Relaxed structures from a DFT study of these cases:
- a Zn vacancy near the interface of amorphous HfO2 on amorphous InGaZn4O7
- a Zn vacancy with added 2 H near the interface of amorphous HfO2 on amorphous InGaZn4O7

They can include metastable forms and reference structures, such as a clean host or a free molecule. Learned potentials proposed many of the starting structures, and made any amorphous part.

A periodic cell (Ga11H2Hf40In11O157Zn43, charge +3, net moment 1 μB), relaxed in r2SCAN:
264
Lattice="11 0 0 0 11 0 0 0 26.5684" pbc="T T T"
O 4.433 8.649 0.166
O 0.021 7.102 0.513
O 3.043 6.475 0.66
In 1.528 2.47 0.923
O 6.844 8.978 0.877
O 9.783 9.473 0.862
Zn 7.359 7.091 1.056
Zn 0.238 10.751 1.067
O 6.211 5.527 1.283
Zn 2.908 8.351 1.438
Zn 5.871 1.823 1.495
O 1.377 4.453 1.546
In 8.056 10.525 1.535
O 5.186 10.99 1.536
O 1.904 9.927 1.6
O 10.893 1.532 2.042
Zn 4.441 5.883 1.976
Zn 10.223 7.877 2.152
Zn 3.363 0.028 2.259
O 7.785 1.433 2.267
Zn 5.61 9.156 2.431
O 2.633 1.813 2.589
O 5.316 3.306 2.594
O 8.922 4.062 2.592
Zn 6.943 4.316 2.64
Ga 9.311 2.301 2.747
O 8.47 7.172 2.711
O 4.384 7.764 2.835
Zn 1.483 5.1 3.345
O 7.101 9.922 3.585
O 3.458 5.431 3.695
O 0.109 6.445 3.656
Zn 0.962 1.779 3.794
In 3.733 3.167 3.863
O 10.233 9.093 3.958
In 9.093 5.595 4.051
O 3.996 10.443 4.089
Zn 8.197 8.512 4.266
Zn 5.804 0.054 4.503
O 9.896 1.771 4.497
Ga 3.74 7.141 4.466
O 1.715 3.464 4.576
O 7.144 4.763 4.578
O 2.193 8.251 4.567
Ga 0.394 7.87 4.793
Zn 10.05 10.837 4.787
O 5.077 1.897 5.016
O 1.196 0.213 5.141
Ga 2.663 9.962 5.188
Zn 6.398 3.232 5.395
O 8.249 7.111 5.579
O 10 4.805 5.836
O 4.922 7.25 5.914
Zn 6.552 6.028 6.007
Zn 9.468 2.922 6.084
Zn 0.992 4.479 6.157
O 9.016 10.442 6.39
O 5.996 10.688 6.543
O 2.167 5.931 6.601
O 0.071 7.837 6.603
Ga 1.091 1.199 6.738
O 5.302 4.368 6.696
Zn 4.643 1.252 6.781
O 7.7 2.306 6.789
O 3.12 9.378 6.913
Zn 5.191 8.906 7.045
Ga 7.653 0.422 7.093
O 0.237 2.76 7.062
Zn 3.957 5.625 7.111
In 9.354 6.384 7.226
O 2.807 1.123 7.39
Zn 10.183 9.335 7.503
Zn 1.869 7.569 7.592
O 7.399 5.57 7.915
O 0.456 10.822 7.883
In 6.503 3.606 8.349
Ga 2.528 10.424 8.444
O 5.169 1.986 8.493
O 10.457 5.453 8.731
O 9.391 7.981 8.792
O 6.18 8.366 8.826
Zn 0.19 3.677 8.936
O 3.943 6.715 8.881
O 7.712 0.153 8.961
Zn 3.204 2.235 9.164
O 2.105 3.821 9.238
O 1.97 8.701 9.227
O 4.182 10.409 9.351
Zn 5.769 0.441 9.523
In 6.222 6.359 9.513
Ga 0.133 0.556 9.611
In 7.972 9.167 9.708
O 10.217 2.109 9.783
Zn 4.24 8.49 9.757
O 1.94 0.609 9.9
O 5.211 4.518 9.915
In 3.224 5.236 10.239
Ga 9.848 6.311 10.225
O 7.442 3.31 10.3
Zn 8.144 1.529 10.479
O 10.28 10.194 10.499
O 7.997 6.422 10.85
In 0.905 8.871 11.003
O 3.778 2.152 11.116
O 6.329 0.951 11.305
Zn 5.61 2.931 11.314
O 10.164 4.608 11.34
In 3.541 0.047 11.517
O 10.929 7.145 11.466
Zn 10.447 2.707 11.647
Zn 8.208 4.531 11.577
O 4.649 6.434 11.589
O 4.639 9.186 11.573
O 7.876 9.323 11.742
H 5.11 5.665 11.969
O 2.229 4.86 12.11
Zn 2.364 2.816 12.154
Zn 9.332 10.561 12.188
O 8.987 1.511 12.346
O 1.774 10.216 12.294
Zn 0.363 5.478 12.623
Zn 8.027 7.593 12.603
O 2.505 7.712 12.595
Ga 4.744 7.904 12.819
O 0.746 2.163 12.902
Zn 6.382 10.945 12.969
O 5.191 3.988 13.117
O 4.406 0.529 13.45
O 8.218 4.285 13.533
O 6.317 7.068 13.513
Zn 3.447 4.745 13.644
O 1.769 7.547 13.687
O 10.142 9.891 13.817
Ga 8.404 2.446 13.894
O 9.313 6.866 13.889
Zn 0.998 10.793 13.919
O 6.737 1.787 14.125
Zn 6.444 5.095 14.071
O 2.897 2.895 14.225
Zn 10.77 8.063 14.284
O 6.981 9.647 14.354
O 0.061 4.704 14.524
O 4.369 8.433 14.577
Hf 4.865 2.253 14.663
Hf 0.883 2.75 14.884
Zn 4.024 10.408 14.971
O 9.751 2.09 15.148
H 1.712 5.448 15.153
Hf 9.247 5.404 15.298
O 2.677 5.633 15.286
O 2.203 9.738 15.259
Hf 8.706 10.082 15.377
O 1.048 0.902 15.532
Hf 6.361 7.908 15.539
O 7.079 5.953 15.757
Hf 2.702 7.786 15.796
O 4.972 3.904 15.96
O 0.684 7.546 15.972
O 8.37 8.3 16.148
O 4.817 0.861 16.161
O 8.206 3.83 16.159
O 7.797 0.482 16.479
O 10.406 9.786 16.458
O 4.665 6.966 16.639
O 1.704 3.424 16.694
O 5.819 9.196 17.027
Hf 1.297 10.516 17.042
Hf 8.912 2.134 17.113
Hf 3.302 4.616 17.178
O 9.759 6.036 17.17
Hf 6.628 4.542 17.359
Hf 10.268 7.986 17.514
O 2.721 8.921 17.519
Hf 5.982 0.16 17.704
O 2.111 0.941 18.101
O 10.351 0.973 18.099
O 10.211 3.524 18.084
O 7.298 2.767 18.216
O 2.818 6.271 18.189
Hf 4.382 8.077 18.344
Hf 0.935 2.441 18.522
O 4.878 4.319 18.459
O 7.567 5.695 18.671
O 0.302 9.533 18.697
O 8.812 8.668 18.828
O 7.571 0.258 19.003
O 4.791 10.014 18.977
O 2.371 3.887 19.119
O 5.196 1.567 19.244
Hf 9.454 5.125 19.181
O 0.372 7.038 19.263
Hf 9.459 10.612 19.535
O 5.71 7.494 19.795
Hf 1.851 5.749 20.046
Hf 4.238 3.297 20.112
Hf 7.249 1.994 20.306
Hf 7.717 7.839 20.305
O 8.636 3.675 20.358
O 2.919 7.661 20.418
Hf 1.151 8.853 20.381
O 0.671 2.1 20.511
O 2.446 10.411 20.517
Hf 4.397 0.071 20.58
O 10.968 4.772 20.65
O 9.073 1.187 20.737
O 8.994 6.47 20.85
O 5.956 3.472 21.079
O 3.591 5.058 21.123
O 10.954 10.432 21.063
O 3.366 1.765 21.185
O 8.483 9.552 21.21
O 6.223 0.569 21.442
Hf 10.027 2.796 21.575
Hf 4.749 7.464 21.66
Hf 1.607 0.783 21.829
O 4.713 9.524 21.901
O 10.991 8.064 22.026
O 1.457 6.057 22.228
O 6.742 8.099 22.159
Hf 10.251 5.971 22.426
O 7.919 2.575 22.619
O 5.78 5.944 22.595
Hf 9.912 9.918 22.831
Hf 6.547 10.136 22.811
O 10.878 1.249 22.926
Hf 6.612 4.13 22.939
O 1.81 3.397 23.04
O 1.729 9.769 22.96
Hf 3.047 4.815 23.126
O 10.345 4.033 23.165
O 3.578 7.283 23.309
O 8.301 5.557 23.361
Hf 1.545 7.77 23.479
O 8.31 10.955 23.507
O 4.681 3.556 23.628
O 2.381 1.08 23.772
O 8.84 8.346 23.779
Hf 7.141 7.125 24.076
O 5.753 0.61 24.209
O 10.955 6.762 24.397
Hf 0.61 2.531 24.507
O 6.004 8.899 24.52
Hf 7.816 1.558 24.66
O 10.858 9.664 24.685
Hf 4.089 1.968 24.863
O 7.258 3.633 24.923
Zn 9.205 4.21 24.879
O 2.481 5.745 24.864
Hf 1.897 10.486 24.97
O 9.601 2.142 25.082
O 5.634 6.141 25.218
O 2.228 8.476 25.269
Hf 3.963 7.216 25.463
Hf 9.893 8.107 25.622
O 3.7 0.084 25.748
O 2.45 2.938 25.675
O 0.031 4.15 25.732
O 8.236 6.994 25.869
O 0.864 0.885 26.061
Hf 5.578 10.227 26.079
Zn 5.973 4.423 26.221
O 7.348 0.371 26.261
O 5.221 2.601 26.361
Hf 1.184 5.606 26.475

A periodic cell (Ga11H2Hf40In11O157Zn43, charge +3, net moment 1 μB), relaxed in r2SCAN:
264
Lattice="11 0 0 0 11 0 0 0 26.5684" pbc="T T T"
O 4.405 8.589 0.221
O 10.995 7.075 0.517
O 3.013 6.434 0.669
In 1.489 2.451 0.92
O 9.767 9.443 0.857
O 6.779 8.94 0.964
Zn 7.338 7.071 1.073
Zn 0.217 10.725 1.078
O 6.194 5.504 1.291
Zn 5.871 1.784 1.515
O 1.308 4.428 1.528
Zn 2.885 8.297 1.52
O 5.171 10.959 1.548
O 1.888 9.894 1.572
In 8.03 10.475 1.551
O 10.871 1.501 2.05
Zn 4.443 5.911 2.006
Zn 3.336 0.001 2.246
O 7.795 1.402 2.225
Zn 10.219 7.857 2.167
Zn 5.546 9.11 2.549
O 2.622 1.79 2.556
O 5.355 3.24 2.634
O 8.903 4.048 2.615
Zn 6.928 4.31 2.667
O 8.457 7.175 2.719
Ga 9.293 2.285 2.758
O 4.292 7.721 2.934
Zn 1.459 5.089 3.309
O 3.442 5.35 3.63
O 0.103 6.471 3.643
O 7.068 9.929 3.618
Zn 0.95 1.744 3.784
In 3.717 3.142 3.835
O 10.202 9.11 3.994
In 9.072 5.606 4.055
O 3.997 10.47 4.079
Zn 8.182 8.526 4.277
Zn 5.791 0.089 4.535
O 9.866 1.773 4.512
O 1.684 3.43 4.522
O 7.122 4.793 4.601
Ga 3.566 7.005 4.593
O 2.159 8.325 4.558
Ga 0.388 7.889 4.806
Zn 10.023 10.851 4.826
O 5.052 1.915 5.048
O 1.21 0.244 5.174
Ga 2.683 9.991 5.207
Zn 6.385 3.251 5.412
O 8.237 7.129 5.582
O 9.998 4.838 5.827
O 4.908 7.259 5.906
Zn 0.994 4.533 6.034
Zn 6.511 6.065 6.025
Zn 9.472 2.952 6.096
O 2.272 6.017 6.138
O 9.002 10.474 6.442
O 0.126 7.841 6.632
O 5.987 10.736 6.574
O 5.269 4.348 6.707
Ga 1.107 1.251 6.753
Zn 4.643 1.311 6.825
O 7.695 2.362 6.807
O 0.272 2.831 7.038
Zn 5.2 8.907 6.991
O 3.16 9.475 6.951
Ga 7.641 0.486 7.115
Zn 3.899 5.56 7.109
In 9.314 6.412 7.227
O 2.811 1.186 7.461
Zn 1.93 7.567 7.541
Zn 10.25 9.372 7.495
O 0.431 10.911 7.911
O 7.339 5.653 7.955
In 6.448 3.705 8.395
Ga 2.534 10.516 8.512
O 5.142 2.044 8.553
O 3.429 6.727 8.608
O 10.42 5.468 8.697
O 9.391 8.037 8.739
O 6.087 8.393 8.798
Zn 0.213 3.725 8.906
O 7.649 0.24 8.989
Zn 3.178 2.394 9.184
O 1.933 8.846 9.245
O 2.1 3.976 9.25
Zn 5.712 0.496 9.582
Ga 0.079 0.65 9.628
Zn 4.045 8.395 9.616
In 7.963 9.229 9.575
O 4.129 10.38 9.605
In 6.271 6.453 9.675
O 10.17 2.211 9.774
O 1.891 0.727 9.941
O 5.127 4.693 9.901
Ga 9.89 6.336 10.204
In 3.171 5.448 10.302
O 7.367 3.444 10.371
Zn 8.06 1.64 10.536
O 10.224 10.317 10.564
O 8.064 6.489 10.859
In 0.868 9.021 11.006
O 3.714 2.325 11.135
O 4.57 7.107 11.057
O 0.064 7.207 11.292
O 6.267 1.085 11.351
Zn 5.543 3.087 11.357
O 10.17 4.704 11.389
In 3.462 0.25 11.551
Zn 10.42 2.79 11.633
Zn 8.226 4.628 11.642
O 7.789 9.329 11.603
H 5.921 9.532 11.559
O 5.072 9.625 12.046
Zn 2.342 3.058 12.197
O 2.214 5.068 12.186
Zn 9.167 10.601 12.248
O 8.952 1.607 12.375
O 1.791 10.271 12.357
Zn 8.075 7.669 12.588
O 2.597 7.79 12.607
Zn 0.227 5.748 12.696
Ga 4.726 7.932 12.735
O 0.722 2.373 12.919
Zn 6.286 0.153 13.105
O 5.058 4.003 13.181
O 6.292 7.092 13.428
O 4.238 0.708 13.492
O 8.157 4.424 13.608
O 9.544 6.801 13.614
O 1.85 7.591 13.68
Zn 3.354 4.934 13.77
Ga 8.37 2.565 13.91
O 9.993 9.984 13.906
Zn 6.333 5.158 13.952
Zn 0.887 10.775 13.952
O 6.69 1.921 14.141
O 7.067 9.68 14.201
O 2.837 3.047 14.324
Zn 10.626 8.195 14.448
O 4.361 8.491 14.55
Hf 4.793 2.356 14.678
O 0.025 4.897 14.735
Hf 0.839 2.803 14.913
Zn 3.876 10.489 14.931
O 9.759 2.346 15.137
H 0.586 5.506 15.259
O 2.123 9.75 15.317
Hf 8.937 5.795 15.409
O 0.982 0.94 15.512
O 3.036 5.777 15.456
Hf 6.233 7.971 15.488
Hf 8.503 9.969 15.581
O 8.484 7.863 15.718
O 6.792 5.962 15.779
Hf 2.702 7.79 15.825
O 0.662 7.413 15.937
O 4.819 0.825 16.108
O 4.968 3.818 16.117
O 8.231 4.033 16.281
O 7.869 0.707 16.381
O 10.332 9.638 16.488
O 1.625 3.439 16.753
O 4.7 7.513 16.828
O 6.701 9.465 16.762
Hf 8.974 2.278 17.085
Hf 3.252 4.583 17.133
Hf 1.174 10.576 17.075
O 9.751 6.021 17.307
Hf 6.573 4.549 17.45
Hf 6.096 0.225 17.579
Hf 10.466 7.882 17.639
O 2.428 8.867 17.633
O 10.426 0.964 17.978
O 2.149 0.931 18.097
O 10.218 3.507 18.227
O 2.83 6.231 18.232
O 7.327 2.803 18.254
O 4.831 4.384 18.527
Hf 0.95 2.413 18.558
Hf 4.032 8.02 18.612
O 8.796 8.553 18.678
O 4.837 9.953 18.703
O 7.506 5.765 18.768
O 0.224 9.577 18.786
O 7.615 0.262 18.959
O 5.216 1.571 19.19
O 2.35 3.854 19.196
Hf 9.383 5.079 19.263
O 0.459 7.072 19.332
Hf 9.447 10.556 19.527
O 5.628 7.496 19.81
Hf 4.243 3.273 20.121
Hf 1.839 5.67 20.132
Hf 7.69 7.763 20.187
Hf 7.257 1.955 20.312
Hf 4.407 0.023 20.39
Hf 1.134 8.848 20.432
O 2.469 10.361 20.445
O 0.696 2.053 20.536
O 8.594 3.658 20.457
O 2.91 7.612 20.471
O 9.1 1.16 20.711
O 10.948 4.769 20.674
O 8.982 6.46 20.889
O 3.402 1.671 21.145
O 5.95 3.414 21.111
O 8.617 9.415 21.061
O 10.986 10.423 21.128
O 3.609 5.034 21.169
O 6.197 0.493 21.358
Hf 10.063 2.748 21.589
Hf 4.794 7.41 21.701
Hf 1.645 0.723 21.847
O 4.658 9.499 21.801
O 0.02 8.018 22.055
O 6.749 8.135 22.143
O 1.457 5.995 22.265
Hf 10.214 5.962 22.496
O 7.891 2.473 22.645
O 5.864 5.916 22.596
Hf 9.854 9.818 22.797
O 10.898 1.244 22.922
Hf 6.342 10.151 22.851
O 1.82 3.336 23.022
Hf 6.624 4.061 22.973
O 1.816 9.71 22.951
O 10.346 3.995 23.173
Hf 3.044 4.761 23.16
O 3.599 7.232 23.327
O 8.302 5.477 23.438
O 8.217 10.819 23.442
Hf 1.574 7.725 23.494
O 4.685 3.524 23.655
O 8.902 8.19 23.713
O 2.377 1.037 23.791
Hf 7.136 7.102 24.051
O 5.696 0.593 24.205
O 10.984 6.706 24.44
Hf 0.611 2.485 24.505
O 5.924 8.838 24.536
Hf 7.827 1.465 24.64
O 10.849 9.62 24.641
Hf 4.073 1.939 24.899
Zn 9.193 4.124 24.898
O 2.484 5.707 24.876
O 7.249 3.529 24.951
Hf 1.892 10.44 24.982
O 9.601 2.053 25.07
O 5.636 6.085 25.212
O 2.228 8.433 25.284
Hf 3.969 7.169 25.495
Hf 9.898 8.076 25.628
O 2.432 2.916 25.673
O 0.01 4.095 25.736
O 3.685 0.043 25.772
O 8.196 7.056 25.875
O 0.856 0.848 26.06
O 7.339 0.266 26.228
Zn 5.965 4.38 26.238
Hf 5.54 10.16 26.152
O 5.193 2.569 26.394
Hf 1.156 5.583 26.46

A periodic cell (Ga11H2Hf40In11O157Zn43, charge +4), relaxed in r2SCAN:
264
Lattice="11 0 0 0 11 0 0 0 26.5684" pbc="T T T"
O 4.399 8.602 0.233
O 10.993 7.083 0.52
O 3.009 6.447 0.669
In 1.484 2.461 0.915
O 9.761 9.449 0.863
O 6.763 8.931 0.976
Zn 7.336 7.066 1.076
Zn 0.215 10.732 1.07
O 6.193 5.494 1.298
Zn 5.895 1.781 1.497
O 1.309 4.436 1.522
Zn 2.875 8.3 1.522
O 5.179 10.96 1.55
O 1.882 9.899 1.596
In 8.024 10.472 1.557
O 10.874 1.507 2.049
Zn 4.436 5.925 1.999
Zn 3.339 0.009 2.237
O 7.796 1.404 2.225
Zn 10.216 7.863 2.168
O 2.631 1.797 2.548
O 5.38 3.223 2.642
O 8.899 4.053 2.611
Zn 5.53 9.117 2.561
Zn 6.934 4.311 2.671
O 8.452 7.173 2.72
Ga 9.296 2.286 2.757
O 4.288 7.719 2.939
Zn 1.462 5.091 3.303
O 3.452 5.342 3.624
O 0.104 6.473 3.64
O 7.068 9.928 3.616
Zn 0.955 1.746 3.782
In 3.718 3.145 3.833
O 10.193 9.105 3.999
In 9.084 5.607 4.054
O 4.007 10.464 4.065
Zn 8.178 8.524 4.282
Zn 5.794 0.091 4.54
O 9.867 1.776 4.509
O 1.684 3.434 4.516
O 7.125 4.777 4.592
Ga 3.564 6.997 4.601
O 2.162 8.325 4.557
Ga 0.392 7.891 4.804
Zn 10.025 10.854 4.823
O 5.043 1.919 5.05
O 1.218 0.248 5.17
Ga 2.69 9.992 5.198
Zn 6.397 3.231 5.419
O 8.217 7.111 5.579
O 10.001 4.844 5.827
O 4.915 7.255 5.906
Zn 0.999 4.534 6.031
Zn 6.512 6.048 6.029
Zn 9.479 2.954 6.096
O 2.284 6.018 6.129
O 9.006 10.473 6.437
O 0.126 7.837 6.63
O 5.992 10.738 6.574
O 5.296 4.376 6.696
Ga 1.11 1.252 6.752
Zn 4.642 1.298 6.828
O 7.701 2.363 6.805
O 3.17 9.486 6.943
O 0.276 2.834 7.034
Zn 5.199 8.905 6.992
Ga 7.649 0.487 7.115
Zn 3.906 5.568 7.116
In 9.318 6.417 7.232
O 2.811 1.195 7.471
Zn 1.93 7.567 7.541
Zn 10.256 9.377 7.494
O 0.435 10.916 7.914
O 7.344 5.656 7.96
In 6.461 3.709 8.402
O 5.148 2.056 8.543
Ga 2.537 10.52 8.509
O 3.428 6.731 8.606
O 10.408 5.457 8.702
O 9.39 8.046 8.725
O 6.083 8.389 8.806
Zn 0.217 3.72 8.904
O 7.655 0.243 8.989
Zn 3.182 2.404 9.18
O 2.104 3.986 9.236
O 1.939 8.848 9.233
Zn 5.721 0.502 9.569
Ga 0.083 0.651 9.634
Zn 4.048 8.399 9.618
In 7.964 9.227 9.573
O 4.138 10.386 9.594
In 6.273 6.456 9.684
O 10.178 2.215 9.781
O 5.128 4.704 9.897
O 1.895 0.719 9.954
Ga 9.891 6.314 10.217
In 3.164 5.452 10.304
O 7.368 3.449 10.379
Zn 8.057 1.642 10.545
O 10.235 10.315 10.573
O 8.066 6.487 10.864
In 0.871 9.01 10.99
O 3.713 2.341 11.127
O 4.529 7.106 11.072
O 6.252 1.091 11.348
O 0.077 7.196 11.277
Zn 5.542 3.096 11.362
O 10.177 4.702 11.413
In 3.504 0.259 11.538
Zn 10.425 2.788 11.644
O 7.788 9.329 11.599
H 5.965 9.528 11.585
Zn 8.228 4.628 11.656
O 5.091 9.624 12.032
Zn 2.343 3.054 12.207
O 2.211 5.069 12.19
Zn 9.165 10.601 12.25
O 1.808 10.278 12.34
O 8.947 1.609 12.377
Zn 8.075 7.672 12.597
O 2.544 7.929 12.608
Zn 0.249 5.767 12.706
Ga 4.711 7.947 12.736
O 0.731 2.333 12.919
Zn 6.289 0.161 13.112
O 5.058 4.004 13.181
O 6.285 7.097 13.421
O 4.239 0.706 13.488
O 8.156 4.425 13.616
O 9.556 6.804 13.612
O 1.827 7.563 13.669
Zn 3.357 4.937 13.771
Ga 8.369 2.565 13.917
O 10.003 9.988 13.901
Zn 0.882 10.789 13.941
Zn 6.329 5.163 13.951
O 6.687 1.923 14.14
O 7.073 9.683 14.193
O 2.835 3.048 14.319
Zn 10.635 8.201 14.457
O 4.355 8.487 14.547
Hf 4.791 2.356 14.682
O 0.023 4.889 14.742
Hf 0.84 2.801 14.916
Zn 3.867 10.486 14.928
O 9.762 2.34 15.137
H 0.582 5.498 15.268
O 2.109 9.737 15.289
Hf 8.939 5.791 15.406
O 0.992 0.937 15.514
O 3.035 5.771 15.457
Hf 6.232 7.965 15.484
Hf 8.502 9.968 15.579
O 8.482 7.859 15.707
O 6.792 5.96 15.778
Hf 2.695 7.782 15.815
O 0.66 7.395 15.942
O 4.813 0.817 16.103
O 4.967 3.815 16.119
O 8.231 4.029 16.28
O 7.866 0.706 16.378
O 10.333 9.626 16.482
O 1.627 3.431 16.754
O 4.699 7.508 16.822
O 6.702 9.462 16.756
Hf 8.973 2.275 17.086
Hf 3.251 4.581 17.136
Hf 1.171 10.572 17.073
O 9.744 6.017 17.31
Hf 6.573 4.55 17.45
Hf 6.093 0.219 17.574
Hf 10.465 7.874 17.641
O 2.43 8.869 17.615
O 10.426 0.957 17.975
O 2.146 0.923 18.099
O 10.216 3.501 18.234
O 2.827 6.23 18.233
O 7.329 2.806 18.257
O 4.831 4.383 18.528
Hf 0.951 2.407 18.557
Hf 4.031 8.017 18.605
O 8.796 8.549 18.678
O 4.835 9.95 18.699
O 7.505 5.766 18.773
O 0.223 9.572 18.785
O 7.614 0.26 18.955
O 5.216 1.57 19.189
O 2.349 3.851 19.198
Hf 9.38 5.073 19.267
O 0.457 7.069 19.335
Hf 9.444 10.552 19.525
O 5.625 7.495 19.808
Hf 4.242 3.271 20.12
Hf 1.839 5.669 20.13
Hf 7.687 7.756 20.183
Hf 7.254 1.951 20.304
Hf 4.404 0.021 20.385
Hf 1.132 8.845 20.432
O 2.466 10.359 20.444
O 0.692 2.05 20.537
O 8.588 3.654 20.466
O 2.908 7.611 20.468
O 9.094 1.155 20.713
O 10.945 4.769 20.679
O 8.975 6.453 20.899
O 3.399 1.669 21.142
O 5.948 3.407 21.115
O 8.611 9.411 21.062
O 10.982 10.42 21.127
O 3.613 5.039 21.169
O 6.193 0.491 21.359
Hf 10.059 2.742 21.589
Hf 4.79 7.406 21.696
Hf 1.643 0.721 21.841
O 4.654 9.495 21.797
O 0.018 8.014 22.058
O 6.744 8.132 22.148
O 1.456 5.996 22.268
Hf 10.219 5.957 22.493
O 5.864 5.913 22.605
O 7.893 2.466 22.66
Hf 9.848 9.81 22.79
Hf 6.336 10.145 22.843
O 10.9 1.243 22.928
O 1.826 3.344 23.027
Hf 6.621 4.054 22.969
O 1.81 9.712 22.95
O 10.349 3.989 23.175
Hf 3.049 4.769 23.16
O 3.598 7.233 23.326
O 8.212 10.807 23.45
O 8.301 5.464 23.458
Hf 1.572 7.725 23.495
O 4.687 3.524 23.659
O 8.902 8.177 23.711
O 2.385 1.04 23.785
Hf 7.132 7.098 24.05
O 5.692 0.585 24.213
O 10.988 6.705 24.449
Hf 0.612 2.495 24.499
O 5.907 8.831 24.541
Hf 7.826 1.456 24.637
O 10.844 9.62 24.642
Hf 4.064 1.94 24.892
Zn 9.188 4.116 24.894
O 2.49 5.714 24.879
O 7.239 3.517 24.958
Hf 1.883 10.445 24.971
O 9.595 2.062 25.076
O 5.634 6.089 25.227
O 2.232 8.443 25.284
Hf 3.969 7.181 25.493
Hf 9.897 8.077 25.626
O 2.433 2.918 25.672
O 0.008 4.097 25.738
O 3.676 0.05 25.78
O 8.184 7.072 25.884
O 0.853 0.851 26.058
Hf 5.53 10.169 26.135
O 7.329 0.264 26.238
Zn 5.957 4.381 26.229
O 5.188 2.573 26.402
Hf 1.152 5.592 26.454
